Relaxed surfaces of Ir7Sn4B3 (P63/m)

Miller indices refer to the conventional cell with roughly a = 9.3 Å, c = 5.6 Å. A slab's termination, or an adsorbate's site, needn't be the most stable one. Unless it was free, the lattice is the bulk crystal's, which may come from another functional.

A (12-32) slab (30 B, 70 Ir and 40 Sn atoms), relaxed in r2SCAN:
140
Lattice="10.8843 0 0 5.0117 18.7851 0 0 0 23.5526" pbc="T T F"
Sn 3.813 1.455 7.024
Sn 8.414 6.979 7.205
Sn 6.783 17.142 7.182
Ir 15.07 17.502 7.338
B 10.677 9.514 7.398
Sn 4.224 14.759 7.372
Ir 1.182 0.979 7.453
B 6.309 4.008 7.488
Ir 12.305 8.298 7.511
B 12.942 12.03 7.506
Sn 3.439 6.499 7.603
Ir 3.2 10.4 7.561
Sn 12.496 16.717 7.597
Ir 6.069 0.218 7.684
Ir 7.802 2.69 7.734
Ir 8.671 9.703 7.657
Sn 1.494 3.653 7.836
Ir 9.955 4.857 7.824
Ir 12.369 13.968 7.765
Sn 5.805 8.969 7.858
Ir 10.573 11.762 7.918
B 10.09 0.68 7.995
Ir 4.243 3.949 8.009
Ir 6.834 13.209 8.018
Ir 8.611 15.269 8.037
Ir 6.035 6.02 8.072
B 8.364 11.746 8.062
B 10.311 13.969 8.147
Sn 4.734 11.935 9.017
B 6.768 1.487 9.093
Sn 9.518 17.554 9.147
Ir 8.455 0.113 9.157
Ir 10.36 2.36 9.191
B 8.807 3.856 9.169
Sn 11.285 6.587 9.294
Ir 10.872 9.474 9.524
B 7.333 14.555 9.493
Ir 4.607 1.593 9.631
Ir 12.849 11.695 9.636
Sn 2.629 9.097 9.737
Ir 7.133 10.933 9.676
Ir 6.448 3.791 9.756
Ir 8.332 5.949 9.764
Ir 9.001 13.104 9.775
Ir 10.863 15.316 9.762
Sn 15.384 16.999 9.827
Sn 1.929 0.754 9.971
B 10.755 11.55 10.006
Ir 5.241 14.406 10.034
B 4.234 3.645 10.068
Ir 2.677 5.155 10.098
Sn 8.417 8.614 10.094
Ir 7.157 16.635 10.064
B 6.267 5.986 10.151
Ir 4.545 7.29 10.178
Sn 13.341 14.264 10.186
Ir 6.947 1.418 11.208
Sn 11.562 3.82 11.241
Ir 8.848 3.615 11.289
Sn 12.2 17.298 11.275
Sn 9.62 1.037 11.424
Sn 5.509 9.463 11.427
B 7.704 12.105 11.365
B 9.775 14.511 11.386
Ir 9.381 10.792 11.493
Ir 11.267 13.011 11.502
Ir 3.138 2.776 11.696
B 3.266 6.471 11.651
Ir 5.628 12.153 11.738
Ir 5.012 4.969 11.776
Ir 7.518 14.362 11.776
Ir 9.407 16.571 11.814
B 6.757 3.468 11.901
Ir 6.886 7.163 11.857
Sn 4.514 0.476 12.125
Sn 11.287 8.901 12.129
Ir 14.652 15.713 12.051
Ir 5.654 17.932 12.06
B 5.26 14.213 12.167
B 7.331 16.619 12.188
Sn 9.346 6.119 12.312
Ir 12.06 6.324 12.263
Ir 3.077 8.521 12.345
Sn 13.719 11.426 12.277
Ir 5.478 2.649 13.375
B 3.757 3.953 13.401
Sn 12.578 14.46 13.366
Sn 1.606 1.325 13.458
Ir 7.347 4.784 13.455
B 5.79 6.294 13.484
Ir 7.878 12.089 13.489
Ir 9.794 14.318 13.518
B 15.164 17.174 13.546
Sn 8.094 9.185 13.582
Sn 10.535 11.725 13.725
Sn 7.394 0.842 13.816
Ir 1.691 3.99 13.789
Ir 3.576 6.148 13.796
Ir 4.172 13.408 13.79
Ir 6.034 15.62 13.778
Ir 5.417 8.346 13.922
Ir 13.071 17.029 13.917
Ir 7.902 17.791 13.877
Ir 10.036 0.465 14.029
B 7.702 14.169 14.06
Sn 9.623 3.352 14.258
B 12.101 6.083 14.384
Ir 10.548 7.579 14.361
Ir 12.453 9.826 14.395
Sn 5.517 11.17 14.405
B 3.255 8.452 14.459
Sn 10.301 16.789 14.536
B 4.724 14.755 15.406
Ir 3.988 3.919 15.48
Ir 5.78 5.99 15.543
Ir 6.424 13.455 15.516
Ir 8.201 15.515 15.535
B 6.671 16.978 15.491
B 10.817 9.259 15.557
Ir 15.346 16.962 15.635
Sn 4.218 0.97 15.695
Ir 10.952 5.082 15.729
Sn 8.529 6.286 15.717
Ir 2.221 7.249 15.819
Ir 13.55 14.756 15.788
Ir 1.352 0.236 15.896
Sn 6.584 3.439 15.949
Ir 3.954 9.721 15.869
Ir 8.602 1.641 16.042
Sn 13.424 12.007 15.955
B 12.978 16.694 16.047
Ir 11.835 18.324 15.992
B 3.715 5.931 16.065
Ir 8.842 8.959 16.1
B 10.231 0.425 16.155
Ir 10.849 11.222 16.214
Sn 10.811 13.965 16.18
Sn 1.609 2.96 16.347
Sn 8.252 11.582 16.371
Sn 6.21 8.484 16.529

A (10-12) slab (24 B, 56 Ir and 32 Sn atoms), relaxed in r2SCAN:
112
Lattice="9.301 0 0 0 17.073 0 0 0 24.791" pbc="T T F"
Sn 0.466 8.694 7.255
B 1.126 16.467 7.596
Ir 8.946 3.715 7.664
Ir 4.242 12.197 7.745
B 7.211 0.599 7.847
B 4.122 7.679 7.761
Ir 6.681 2.474 8.024
Ir 2.142 2.761 8.009
Sn 7.47 5.927 7.989
Ir 6.757 11.214 8.038
Sn 4.598 15.004 8.022
Sn 7.755 13.682 8.059
Ir 2.167 10.54 8.168
Ir 0.016 0.972 8.315
Sn 1.566 5.355 8.257
Ir 4.732 9.537 8.416
Sn 1.878 13.146 8.472
Ir 2.723 0.061 8.638
Sn 4.544 4.029 8.639
Ir 7.43 8.599 8.644
Ir 2.437 7.767 8.844
Ir 6.994 16.041 8.925
Ir 0.462 15.277 9.035
Ir 5.219 6.73 9.134
B 8.215 2.821 9.342
Sn 8.972 10.768 9.396
B 5.305 11.653 9.353
Sn 5.122 0.823 9.612
B 1.761 1.691 9.662
B 2.967 9.662 9.812
B 5.831 8.64 10.057
B 8.653 16.886 10.108
Ir 8.855 4.685 10.259
Ir 4.117 13.176 10.312
Sn 9.297 7.452 10.445
Ir 2.204 3.701 10.539
Ir 6.943 12.265 10.613
Sn 2.728 15.405 10.711
Ir 6.586 2.863 10.782
Ir 1.959 11.402 10.763
Ir 9.292 1.908 11.02
Sn 3.188 6.152 10.971
Ir 4.658 10.487 11.115
Sn 6.088 14.72 11.174
Sn 6.545 5.468 11.332
Ir 7.376 9.517 11.314
Ir 2.747 0.951 11.377
Ir 7.061 0.123 11.503
Sn 0.033 13.42 11.519
Ir 2.42 8.66 11.579
Ir 5.182 7.735 11.836
Ir 0.464 16.229 11.785
B 0.643 3.986 11.89
B 3.48 12.209 12.032
Sn 4.25 3.043 12.146
B 6.465 11.183 12.326
B 7.486 2.034 12.465
Sn 0.4 10.174 12.645
B 1.171 1.008 12.759
B 4.008 9.231 12.901
Ir 8.769 5.481 12.955
Ir 4.186 14.061 13.006
Ir 2.23 4.557 13.212
Ir 6.891 13.093 13.288
Sn 4.618 16.869 13.272
Ir 1.903 12.265 13.414
Ir 6.575 3.699 13.477
Sn 7.406 7.749 13.459
Sn 7.863 15.57 13.617
Ir 9.294 2.729 13.676
Sn 1.462 7.065 13.82
Ir 4.66 11.309 13.771
Ir 2.692 1.814 14.028
Ir 7.365 10.354 14.008
Sn 1.922 14.885 14.08
Ir 7.009 0.951 14.178
Sn 4.654 5.765 14.346
Ir 2.447 9.516 14.252
Ir 0.534 0.04 14.479
Ir 5.097 8.532 14.532
B 8.12 4.576 14.734
B 5.298 13.403 14.683
B 1.684 3.555 14.979
B 2.889 11.525 15.129
Sn 8.829 12.393 15.179
B 8.646 1.563 15.438
Sn 4.98 2.448 15.394
B 5.737 10.396 15.449
Ir 8.733 6.486 15.657
Ir 4.188 15.013 15.756
Ir 2.213 5.45 15.947
Ir 6.958 14.248 15.866
Ir 6.522 4.617 16.147
Sn 0.106 9.187 16.152
Ir 1.927 13.156 16.152
Sn 2.773 0.071 16.319
Ir 9.219 3.679 16.375
Sn 3.084 7.862 16.534
Ir 4.634 12.245 16.476
Ir 2.483 2.676 16.623
Sn 6.196 16.607 16.732
Ir 7.194 2.002 16.753
Sn 6.481 7.289 16.802
Ir 2.509 10.455 16.782
Ir 7.271 10.742 16.767
Sn 0.052 15.285 16.769
B 6.741 12.618 16.944
Ir 0.408 1.019 17.046
B 0.529 5.537 17.03
Ir 5.006 9.502 17.126
B 3.525 13.823 17.195
Sn 4.185 4.523 17.536

A (12-31) slab (24 B, 56 Ir and 32 Sn atoms), relaxed in r2SCAN with the first 51 atoms held:
112
Lattice="10.8843 0 0 1.8987 14.517 0 0 0 24.645" pbc="T T F"
Ir 1.477 7.384 10.335
Ir 3.801 5.644 10.377
Ir 8.37 13.994 10.737
Sn 5.366 10.195 10.792
Ir 10.704 12.268 10.788
B 10.47 14.405 10.811
Sn 8.075 8.073 11.006
Sn 5.489 1.977 11.055
B 2.688 3.969 11.137
B 11.066 5.845 11.071
Ir 11.315 3.569 11.23
Ir 8.988 5.305 11.185
Sn 2.485 12.047 11.172
Ir 2.757 1.832 11.274
B 9.057 3.169 11.322
Sn 11.159 9.608 11.287
B 0.679 1.293 11.389
Sn 6.256 5.16 11.404
Sn 5.569 13.582 11.453
B 3.174 7.249 11.648
Ir 5.274 7.66 11.722
Ir 2.94 9.386 11.671
Sn 8.278 11.46 11.668
Ir 7.944 1.494 12.082
Ir 12.167 14.271 12.124
Ir 10.451 7.308 12.521
Ir 4.231 3.849 12.619
Ir 1.899 5.578 12.57
Ir 4.413 11.403 13.016
Ir 6.737 9.663 13.058
Ir 9.407 3.496 13.418
Ir 0.857 1.77 13.469
B 0.624 3.907 13.491
Sn 8.303 14.214 13.472
Sn 8.426 5.996 13.736
Sn 11.011 12.092 13.687
B 5.625 7.988 13.818
B 3.118 9.864 13.751
Sn 3.522 1.549 13.852
Ir 3.367 7.588 13.91
Ir 11.924 9.324 13.866
Ir 5.694 5.851 13.954
B 1.109 7.188 14.002
Sn 3.211 13.627 13.968
Sn 6.607 3.084 14.133
B 3.616 5.312 14.069
Sn 9.192 9.179 14.085
Sn 9.315 0.962 14.348
B 6.11 11.268 14.329
Ir 8.211 11.679 14.403
Ir 5.876 13.406 14.351
Ir 6.586 13.71 7.344
Ir 11.13 10.421 7.489
Ir 8.69 11.909 7.493
Ir 0.605 1.609 7.827
Ir 9.4 3.181 7.807
Sn 2.415 6.089 7.909
Sn 4.369 12.415 8.142
Ir 5.422 9.948 8.243
B 7.497 10.316 8.235
Sn 3.2 1.156 8.344
Sn 4.972 3.757 8.392
Sn 8.323 5.562 8.418
Sn 10.474 7.995 8.359
Ir 7.769 8.184 8.377
Ir 6.09 1.25 8.511
B 8.059 1.782 8.467
Sn 2.631 9.615 8.608
Ir 1.694 12.414 8.628
B 12.513 14.436 8.565
B 10.424 11.857 8.71
B 8.106 13.575 8.658
Ir 10.336 14.175 8.693
Sn 5.297 7.391 8.844
B 11.06 3.212 9.025
Ir 2.315 3.622 9.098
Ir 10.958 5.352 9.066
Ir 9.252 10.193 9.523
Ir 6.808 12.015 9.488
Ir 7.487 3.341 9.846
Ir 3.252 14.369 9.948
Ir 9.845 1.584 10.019
Ir 2.277 3.77 14.84
Ir 10.895 5.465 14.791
Ir 4.816 9.579 15.129
Ir 2.4 11.321 15.223
Ir 7.164 7.82 15.318
Ir 5.358 0.834 15.825
Ir 9.655 13.583 15.875
Ir 1.48 7.492 16.023
Ir 3.72 5.813 16.076
B 3.598 7.974 16.123
Sn 1.093 1.428 16.316
Sn 9.388 3.748 16.293
Ir 6.297 11.554 16.409
B 6.051 13.817 16.425
B 8.532 11.991 16.479
Ir 4.048 13.296 16.494
Sn 4.271 3.177 16.636
Ir 8.61 9.933 16.599
B 4.099 11.224 16.591
B 7.23 0.907 16.714
Ir 6.889 2.975 16.741
Sn 6.35 5.635 16.737
Sn 9.684 7.354 16.691
B 6.587 9.402 16.708
Sn 11.388 9.943 16.686
Ir 9.259 1.187 16.865
Sn 12.175 13.265 16.859
Sn 1.386 5.057 17.265
Ir 3.124 9.579 17.312
Ir 5.244 8.013 17.355

A (10-11) slab (18 B, 42 Ir and 24 Sn atoms), relaxed in r2SCAN with the first 33 atoms held:
84
Lattice="9.301 0 0 4.6505 9.8408 0 0 0 28.1719" pbc="T T F"
Ir 0.497 0.903 11.469
Ir 6.575 5.693 11.572
B 10.451 2.918 11.787
Sn 4.651 7.881 11.757
Ir 9.301 4.872 12.143
Sn 4.651 1.862 12.528
B 8.151 6.825 12.498
Ir 2.726 4.05 12.714
Ir 8.804 8.84 12.817
B 11.084 5.928 13.128
Ir 7.072 3.346 13.208
Sn 7.82 0.752 13.307
Ir 11.53 8.016 13.384
Sn 1.891 0.17 13.716
Sn 5.061 5.079 13.724
Ir 9.798 2.533 13.79
Ir 6.575 7.311 13.878
B 8.668 4.297 14.273
Ir 9.301 6.495 14.456
B 9.934 8.694 14.64
Ir 2.726 5.679 15.035
Ir 4.154 0.617 15.123
Sn 2.759 2.98 15.197
Sn 4.24 7.911 15.189
Ir 7.072 4.975 15.529
Sn 6.131 2.398 15.606
Ir 11.53 9.645 15.705
B 7.518 7.063 15.785
Ir 9.798 4.151 16.096
Ir 6.575 8.941 16.199
Sn 9.301 1.288 16.385
B 10.451 6.165 16.415
Ir 9.301 8.119 16.77
B 5.935 9.758 7.328
Ir 9.505 1.744 7.797
B 8.229 3.423 8.027
Sn 9.301 8.462 7.991
Ir 2.899 0.747 8.165
Ir 8.836 5.514 8.281
Sn 12.369 7.243 8.427
B 1.861 2.628 8.553
Sn 5.243 1.909 8.72
Ir 11.672 9.744 8.718
Ir 11.418 4.724 8.79
Sn 6.53 6.721 8.92
Ir 5.115 9.016 8.952
Ir 6.685 4.052 9.232
B 8.658 0.991 9.573
Ir 9.332 3.281 9.947
B 9.92 5.407 10.023
Ir 2.743 2.462 10.446
Sn 4.273 4.662 10.413
Ir 8.772 7.177 10.533
Sn 7.393 9.55 10.537
Ir 7.096 1.727 10.866
Sn 10.767 8.969 10.984
Ir 11.546 6.374 11.1
B 7.501 3.801 11.15
B 3.531 0.255 17.172
Sn 4.673 5.219 17.198
Ir 11.995 7.283 17.331
Ir 4.146 2.289 17.436
B 11.044 9.213 17.731
Ir 7.048 6.636 17.795
Sn 7.848 4.001 17.904
Ir 6.828 1.402 18.063
Ir 1.872 0.716 18.36
Ir 9.783 5.806 18.362
Sn 1.921 3.475 18.494
Sn 4.979 8.375 18.508
B 8.652 7.66 18.829
Ir 4.55 0.082 19.155
B 5.267 2.23 19.299
Ir 4.306 4.12 19.579
Ir 11.777 8.842 19.599
Sn 12.07 6.226 20.025
Ir 7.187 8.339 20.07
B 2.829 0.677 20.233
Ir 6.937 3.283 20.168
Sn 8.456 1.121 20.336
Sn 6.195 5.818 20.466
Ir 9.719 7.426 20.523
Ir 1.475 2.128 20.707
Sn 9.27 4.666 20.911

A (11-21) slab (18 B, 42 Ir and 24 Sn atoms), relaxed in r2SCAN with the first 33 atoms held:
84
Lattice="10.8843 0 0 -1.0377 10.8348 0 0 0 25.7194" pbc="T T F"
Ir 9.231 7.391 10.987
B 9.057 0.063 11.054
Ir 0.43 0.474 11.064
B 2.688 0.884 11.073
Ir 1.477 4.391 11.141
Ir 6.907 9.087 11.376
Ir 8.988 2.167 11.451
B 0.182 2.718 11.473
Sn 6.256 1.973 11.627
Sn 8.075 4.893 11.962
Sn 5.366 7.002 12.279
B 3.174 3.936 12.38
Ir 4.231 0.401 12.479
Ir 5.274 4.316 12.553
Sn 0.275 6.311 12.614
Ir -0.18 9.012 12.789
Ir 1.899 2.089 12.86
Ir 2.94 6.001 12.931
Sn 2.485 8.702 13.106
Ir 10.451 3.777 13.24
Ir 8.37 10.697 13.166
B 0.624 0.242 13.339
Sn 8.278 8.011 13.441
Sn 5.569 10.12 13.758
Sn 8.426 2.206 14.093
B 3.616 1.46 14.246
Ir 5.694 2.011 14.269
Ir 6.737 5.926 14.343
B 1.109 3.294 14.646
Ir 1.283 10.622 14.578
Ir 3.367 3.705 14.655
B 5.625 4.115 14.665
Ir 4.413 7.622 14.733
Ir -0.339 10.155 7.536
Ir 9.385 0.797 7.709
Sn 2.248 9.544 7.763
Ir 4.959 9.897 7.989
B 7.006 10.099 8.131
Sn 4.972 1.435 8.399
Sn 2.399 3.747 8.462
Sn 8.341 3.066 8.806
B 0.171 0.72 8.864
Ir 2.33 1.041 9.023
Ir 0.28 8.084 8.972
Sn -0.437 5.495 9.342
Ir 0.082 2.756 9.404
Ir 7.749 5.643 9.45
Ir 8.671 9.564 9.351
Ir 7.473 0.61 9.706
Sn 5.291 4.762 9.702
Ir 5.387 7.377 9.713
B 7.474 7.773 9.714
Sn 2.597 6.862 10.025
Sn 4.403 9.711 10.517
Ir 3.773 2.736 10.738
B -0.393 9.044 10.683
Ir 1.697 9.657 10.706
Ir 0.041 1.439 14.987
Ir 1.042 5.376 15.035
B 3.095 5.983 15.057
Sn 9.212 5.254 15.237
Sn 0.135 8.119 15.596
B 6.114 7.272 16.008
Sn 8.337 10.299 15.975
Ir 7.183 3.585 16.052
Ir 3.74 1.438 16.317
Ir 4.826 5.33 16.254
Ir 8.259 7.661 16.257
Ir 5.905 9.408 16.268
Sn 3.209 9.555 16.426
Ir 1.525 3.116 16.682
Ir 2.495 7.039 16.792
Sn 6.366 1.107 16.916
B 3.618 3.548 16.883
Sn 1.427 0.419 17.277
Sn 9.815 2.747 17.355
B 6.688 4.688 17.784
Ir 8.782 5.193 17.83
Sn 0.62 5.436 17.914
B 4.158 6.715 17.963
Ir 6.283 6.654 18.018
Ir 5.247 3.28 18.076
B 8.404 7.115 18.145
Ir 3.228 4.909 18.402

A (10-11) slab (18 B, 42 Ir and 24 Sn atoms), relaxed in r2SCAN with the first 30 atoms held:
84
Lattice="9.301 0 0 4.6505 9.8408 0 0 0 27.8073" pbc="T T F"
B 9.934 5.446 11.393
Ir 2.726 2.432 11.787
Sn 4.24 4.664 11.942
Ir 8.804 7.21 11.875
Sn 7.41 9.573 11.949
Ir 7.072 1.728 12.282
Sn 10.782 8.991 12.358
B 7.518 3.815 12.537
Ir 11.53 6.397 12.458
Ir 0.497 0.903 12.848
Ir 6.575 5.693 12.952
Sn 4.651 7.881 13.137
B 10.451 2.918 13.167
Ir 9.301 4.872 13.522
Sn 4.651 1.862 13.908
B 8.151 6.825 13.878
Ir 2.726 4.05 14.093
Ir 8.804 8.84 14.197
B 11.084 5.928 14.508
Ir 7.072 3.346 14.587
Sn 7.82 0.752 14.687
Ir 11.53 8.016 14.763
Sn 1.891 0.17 15.095
Sn 5.061 5.079 15.103
Ir 9.798 2.533 15.17
Ir 6.575 7.311 15.258
B 8.668 4.297 15.652
Ir 9.301 6.495 15.836
B 9.934 8.694 16.02
Ir 2.726 5.679 16.415
Sn 7.406 6.224 7.173
Sn 4.177 1.445 7.303
Ir 7.462 8.949 7.421
Ir 8.796 3.875 7.471
Sn 10.796 5.725 7.477
Ir 11.606 8.305 7.825
Ir 2.069 3.146 7.944
B 7.495 0.456 7.986
Ir 6.626 2.317 8.265
Ir 5.268 7.325 8.3
Sn 4.638 4.551 8.364
B 5.804 9.393 8.514
Ir 9.26 1.485 8.842
Sn 9.321 8.297 9.166
B 8.121 3.463 9.304
Ir 2.633 0.854 9.5
Ir 8.839 5.55 9.598
B 1.727 2.652 9.897
Ir 7.073 0.082 10.027
Sn 12.517 7.264 10.016
Ir 11.493 4.77 10.149
Sn 5.044 1.808 10.405
Sn 6.578 6.722 10.447
Ir 6.583 4.035 10.643
Ir 5.139 9.08 10.553
B 8.689 1.046 10.975
Ir 9.289 3.235 11.222
Ir 4.128 0.657 16.583
Sn 2.736 3.003 16.624
Sn 4.256 7.928 16.632
Ir 7.097 4.961 16.896
Sn 6.089 2.446 17.059
Ir 11.514 9.647 17.105
B 7.534 7.044 17.19
Ir 9.779 4.212 17.451
Ir 6.646 8.893 17.551
Sn 9.24 1.461 17.832
B 10.501 6.214 17.839
Ir 9.386 8.081 18.05
B 3.413 0.296 18.619
Sn 4.643 5.16 18.63
Ir 12.058 7.409 18.77
Ir 4.068 2.383 19.019
Ir 7.135 6.616 19.207
B 11.164 9.229 19.191
Ir 6.944 1.532 19.37
Sn 7.822 4.06 19.527
Ir 1.714 0.846 19.635
Ir 9.777 5.901 19.725
Sn 5.117 8.319 19.789
Sn 1.817 3.535 19.905
B 8.567 7.765 20.096
Ir 9.41 9.702 20.155
B 5.341 1.934 20.458
